Relaxed structures: Pbam Ca2SnO4(010) on P63mc GaN(0001)A

2 cells of Ca2SnO4(010) on 4 of GaN(0001)A, with [101] along [11-20]; the film is strained by −2.6% and −4.1% in the plane and +3.7% along its normal. The learned potential PET-MAD placed the film on the substrate, for up to three pairs of terminations. DFT then relaxed up to 6 Å on each side of the interface, with the rest of the substrate held and the rest of the film rigid, and the same atoms of each slab alone.

The strained slab of Pbam Ca2SnO4(010) alone (16 Ca, 32 O and 8 Sn atoms), relaxed in r2SCAN+rVV10:
56
Lattice="6.3647 0 0 -3.1824 5.512 0 0 0 32" pbc="T T F"
Ca 2.548 1.469 6.732
O 0.471 2.108 6.726
Ca 0.957 4.225 6.733
O -1.12 4.864 6.726
O 4.452 0.731 7.844
O 2.861 3.487 7.844
Ca 0.331 0.19 7.976
Ca -1.26 2.946 7.976
O 1.934 1.115 9.327
O 0.343 3.871 9.327
Sn 3.848 0.383 9.771
Sn 2.257 3.139 9.771
O 4.177 2.41 10.211
O 2.586 5.166 10.211
Ca 0.985 0.567 11.565
Ca -0.606 3.323 11.565
O 3.215 0.018 11.672
O 1.624 2.774 11.672
O -0.762 1.397 12.866
O -2.353 4.154 12.866
Ca 3.371 1.949 12.973
Ca 1.78 4.705 12.973
O 1.794 1.019 14.329
O 0.203 3.775 14.329
Sn -0.127 1.75 14.775
Sn -1.719 4.506 14.775
O 4.315 2.481 15.222
O 2.724 5.237 15.222
Ca 2.736 1.549 16.576
Ca 1.145 4.305 16.576
O 0.508 2.103 16.683
O -1.083 4.859 16.683
O 4.484 0.725 17.884
O 2.893 3.481 17.884
Ca 0.348 0.172 17.99
Ca -1.243 2.928 17.99
O 1.928 1.101 19.346
O 0.336 3.857 19.346
Sn 3.85 0.37 19.792
Sn 2.259 3.126 19.792
O 4.183 2.398 20.203
O 2.592 5.154 20.203
Ca 0.987 0.556 21.534
Ca -0.604 3.312 21.534
O 3.219 0.008 21.703
O 1.628 2.764 21.703
O -0.773 1.377 22.825
O -2.364 4.133 22.825
Ca 3.369 1.93 23.056
Ca 1.778 4.686 23.056
O 1.807 1.029 24.374
O 0.215 3.785 24.374
Sn -0.114 1.757 24.691
Sn -1.705 4.513 24.691
O 4.465 2.562 25.288
O 2.874 5.318 25.288

The interface (16 Ca, 36 Ga, 36 N, 32 O and 8 Sn atoms), relaxed in r2SCAN+rVV10:
128
Lattice="6.3647 0 0 -3.1824 5.512 0 0 0 57.6" pbc="T T F"
Ga 3.207 3.675 6.989
N 3.183 3.672 8.921
N 1.587 0.918 9.068
N 4.774 0.918 9.067
N -0.002 3.671 9.069
Ga -0.001 1.836 9.462
Ga 3.182 1.805 9.513
Ga -1.565 4.608 9.514
Ga 1.565 4.607 9.511
N 0.001 1.837 11.526
N 3.183 1.847 11.522
N -1.599 4.588 11.522
N 1.6 4.588 11.521
Ga 1.589 0.92 12.094
Ga 4.778 0.92 12.094
Ga 0.001 3.671 12.094
Ga 3.183 3.675 12.118
N 1.591 0.919 14.078
N 4.774 0.919 14.078
N 0 3.675 14.078
N 3.182 3.675 14.078
Ga 0 1.837 14.716
Ga 3.182 1.837 14.716
Ga -1.591 4.593 14.716
Ga 1.591 4.593 14.716
N 0 1.837 16.669
N 3.182 1.837 16.669
N -1.591 4.593 16.669
N 1.591 4.593 16.669
Ga 1.591 0.919 17.308
Ga 4.774 0.919 17.308
Ga 0 3.675 17.308
Ga 3.182 3.675 17.308
N 1.591 0.919 19.26
N 4.774 0.919 19.26
N 0 3.675 19.26
N 3.182 3.675 19.26
Ga 0 1.837 19.899
Ga 3.182 1.837 19.899
Ga -1.591 4.593 19.899
Ga 1.591 4.593 19.899
N 0 1.837 21.852
N 3.182 1.837 21.852
N -1.591 4.593 21.852
N 1.591 4.593 21.852
Ga 1.591 0.919 22.491
Ga 4.774 0.919 22.491
Ga 0 3.675 22.491
Ga 3.182 3.675 22.491
N 1.591 0.919 24.443
N 4.774 0.919 24.443
N 0 3.675 24.443
N 3.182 3.675 24.443
Ga 0 1.837 25.082
Ga 3.182 1.837 25.082
Ga -1.591 4.593 25.082
Ga 1.591 4.593 25.082
N 0.006 1.846 27.014
N 3.176 1.846 27.014
N 1.591 4.603 27.012
N -1.591 4.569 27.101
Ga 1.591 0.946 27.617
Ga 4.773 0.921 27.679
Ga 0.075 3.654 27.708
Ga 3.107 3.654 27.71
N 4.774 0.979 29.535
N 1.592 0.904 29.591
Ga -1.591 4.508 29.639
N 0.05 3.665 29.705
N 3.132 3.667 29.706
Ga -0.041 1.819 30.191
Ga 3.226 1.821 30.191
Ca 1.593 4.819 31.197
O -0.096 1.235 31.983
O 3.28 1.236 31.983
Ca -1.59 5.413 32.335
O 1.591 3.47 33.209
O -1.591 3.513 33.343
Sn -0.022 2.221 33.796
Sn 3.205 2.221 33.796
O 1.592 0.946 34.311
O 4.774 1.047 34.434
Ca 1.591 4.654 35.543
O 0.027 3.014 35.675
O 3.156 3.014 35.675
Ca -1.591 4.623 35.685
O 0.002 0.236 36.903
O 3.182 0.236 36.903
Ca 1.592 1.904 37.003
Ca 4.774 1.87 36.969
O -1.593 3.713 38.351
O 1.589 3.713 38.351
Sn 0.001 5.013 38.797
Sn 3.183 5.013 38.797
O 1.595 0.8 39.243
O 4.777 0.8 39.243
Ca 1.577 2.631 40.598
Ca 4.76 2.631 40.598
O -0.012 4.287 40.705
O 3.17 4.287 40.705
O -0.012 1.532 41.906
O 3.17 1.532 41.906
Ca -1.605 5.387 42.013
Ca 1.577 5.387 42.013
O -1.589 3.557 43.369
O 1.593 3.557 43.369
Sn 0 2.258 43.815
Sn 3.182 2.258 43.815
O 1.588 0.958 44.262
O 4.771 0.958 44.262
Ca -1.577 4.637 45.615
Ca 1.605 4.637 45.615
O 0.008 2.989 45.708
O 3.191 2.989 45.708
O 0.01 0.233 46.923
O 3.193 0.233 46.923
Ca 1.601 1.879 46.996
Ca 4.783 1.879 46.996
O -1.58 3.731 48.311
O 1.602 3.731 48.311
Sn 0.01 5.02 48.833
Sn 3.193 5.02 48.833
O 1.601 0.833 49.243
O 4.783 0.833 49.243
Ca 1.601 2.716 50.454
Ca 4.783 2.716 50.454
O 0.01 4.106 50.64
O 3.192 4.106 50.64

The strained slab of Pbam Ca2SnO4(010) alone (16 Ca, 32 O and 8 Sn atoms), relaxed in r2SCAN+rVV10:
56
Lattice="6.3647 0 0 -3.1824 5.512 0 0 0 32" pbc="T T F"
O 0 1.35 6.655
O 3.182 1.35 6.655
Ca -1.591 5.472 6.861
Ca 1.591 5.472 6.86
O -1.591 3.582 8.054
O 1.591 3.582 8.053
Sn 0 2.264 8.463
Sn 3.182 2.264 8.463
O 1.591 0.974 8.986
O 4.773 0.974 8.986
Ca -1.591 4.64 10.314
Ca 1.592 4.64 10.313
O 0 2.992 10.374
O 3.183 2.992 10.374
O 0.001 0.235 11.596
O 3.183 0.235 11.596
Ca 1.592 1.888 11.684
Ca 4.774 1.888 11.684
O -1.593 3.713 13.045
O 1.589 3.713 13.045
Sn 0.001 5.012 13.492
Sn 3.183 5.012 13.492
O 1.595 0.799 13.938
O 4.777 0.799 13.938
Ca 1.577 2.631 15.293
Ca 4.76 2.631 15.293
O -0.012 4.287 15.4
O 3.171 4.287 15.4
O -0.012 1.531 16.601
O 3.17 1.531 16.601
Ca -1.605 5.387 16.708
Ca 1.577 5.387 16.708
O -1.589 3.556 18.063
O 1.594 3.556 18.063
Sn 0 2.257 18.509
Sn 3.182 2.257 18.509
O 1.588 0.958 18.956
O 4.771 0.958 18.956
Ca -1.577 4.637 20.31
Ca 1.606 4.637 20.31
O 0.009 2.989 20.403
O 3.191 2.989 20.403
O 0.011 0.233 21.618
O 3.193 0.233 21.618
Ca 1.601 1.878 21.691
Ca 4.784 1.878 21.691
O -1.58 3.73 23.006
O 1.602 3.73 23.006
Sn 0.011 5.02 23.527
Sn 3.193 5.02 23.527
O 1.601 0.832 23.938
O 4.784 0.832 23.938
Ca 1.601 2.716 25.148
Ca 4.783 2.716 25.148
O 0.01 4.106 25.335
O 3.192 4.106 25.335

The interface (16 Ca, 36 Ga, 36 N, 32 O and 8 Sn atoms), relaxed in r2SCAN+rVV10:
128
Lattice="6.3647 0 0 -3.1824 5.512 0 0 0 56" pbc="T T F"
N 1.593 0.886 6.808
N -0.026 3.689 6.81
N 3.21 3.69 6.808
Ga 0.217 1.96 7.415
Ga 2.969 1.961 7.414
Ga 1.592 4.343 7.415
Ga -1.589 4.594 7.353
N -0.011 1.831 9.348
N 3.195 1.831 9.348
N 1.592 4.606 9.347
N -1.59 4.594 9.372
Ga 1.593 0.893 9.983
Ga 4.774 0.918 9.981
Ga -0.022 3.688 9.982
Ga 3.207 3.688 9.982
N 1.591 0.919 11.931
N 4.774 0.919 11.931
N 0 3.675 11.931
N 3.182 3.675 11.931
Ga 0 1.837 12.57
Ga 3.182 1.837 12.57
Ga -1.591 4.593 12.57
Ga 1.591 4.593 12.57
N 0 1.837 14.522
N 3.182 1.837 14.522
N -1.591 4.593 14.522
N 1.591 4.593 14.522
Ga 1.591 0.919 15.161
Ga 4.774 0.919 15.161
Ga 0 3.675 15.161
Ga 3.182 3.675 15.161
N 1.591 0.919 17.114
N 4.774 0.919 17.114
N 0 3.675 17.114
N 3.182 3.675 17.114
Ga 0 1.837 17.753
Ga 3.182 1.837 17.753
Ga -1.591 4.593 17.753
Ga 1.591 4.593 17.753
N 0 1.837 19.705
N 3.182 1.837 19.705
N -1.591 4.593 19.705
N 1.591 4.593 19.705
Ga 1.591 0.919 20.344
Ga 4.774 0.919 20.344
Ga 0 3.675 20.344
Ga 3.182 3.675 20.344
N 1.591 0.919 22.297
N 4.774 0.919 22.297
N 0 3.675 22.297
N 3.182 3.675 22.297
Ga 0 1.837 22.936
Ga 3.182 1.837 22.936
Ga -1.591 4.593 22.936
Ga 1.591 4.593 22.936
N 1.641 4.625 24.845
N -0.009 1.823 24.888
N 3.156 1.823 24.917
N -1.612 4.597 24.888
Ga 0.039 3.701 25.375
Ga 1.565 0.907 25.597
Ga 4.754 0.92 25.562
Ga 3.171 3.66 25.559
N 0.142 3.768 27.225
N 4.739 0.931 27.542
N 3.169 3.641 27.536
N 1.51 0.88 27.627
Ga -0.087 2.048 28.052
Ga -1.467 4.428 28.05
Ga 1.598 4.599 28.146
Ga 3.123 1.806 28.255
N -0.996 3.117 29.459
O 1.576 4.578 30.064
O 2.881 1.647 30.185
Ca 5.124 1.221 30.671
Ca 3.604 3.794 30.687
Ca -0.335 5.213 31.511
Ca 1.211 2.522 31.628
O 0.656 0.337 31.779
O -0.922 3.109 32.022
O 4.339 0.629 33.04
O 2.75 3.389 33.059
Sn 3.066 5.409 33.664
Sn 4.662 2.653 33.766
O 0.15 1.849 34.251
O -1.494 4.649 34.281
Ca 3.313 0.036 35.464
Ca 1.723 2.8 35.477
O 2.33 4.99 35.527
O 3.924 2.224 35.58
O 1.567 0.87 36.77
O -0.024 3.626 36.77
Ca -0.664 1.421 36.877
Ca -2.256 4.177 36.877
O 4.123 0.492 38.232
O 2.532 3.248 38.232
Sn 2.202 1.222 38.678
Sn 0.611 3.979 38.678
O 0.279 1.953 39.126
O -1.312 4.709 39.126
Ca 5.065 1.022 40.479
Ca 3.474 3.778 40.479
O 2.837 1.576 40.587
O 1.246 4.332 40.587
O 0.449 0.197 41.788
O -1.143 2.954 41.788
Ca 1.086 2.4 41.894
Ca -0.505 5.156 41.894
O 4.257 0.574 43.249
O 2.665 3.33 43.249
Sn 4.588 2.599 43.696
Sn 2.997 5.355 43.696
O 0.147 1.87 44.106
O -1.444 4.626 44.106
Ca 3.316 0.028 45.437
Ca 1.725 2.784 45.437
O 3.957 2.236 45.607
O 2.366 4.992 45.607
O 1.556 0.849 46.728
O -0.035 3.606 46.728
Ca -0.666 1.403 46.959
Ca -2.258 4.159 46.959
O 4.136 0.501 48.277
O 2.545 3.257 48.277
Sn 2.216 1.23 48.594
Sn 0.624 3.985 48.594
O 0.429 2.034 49.192
O -1.162 4.79 49.192
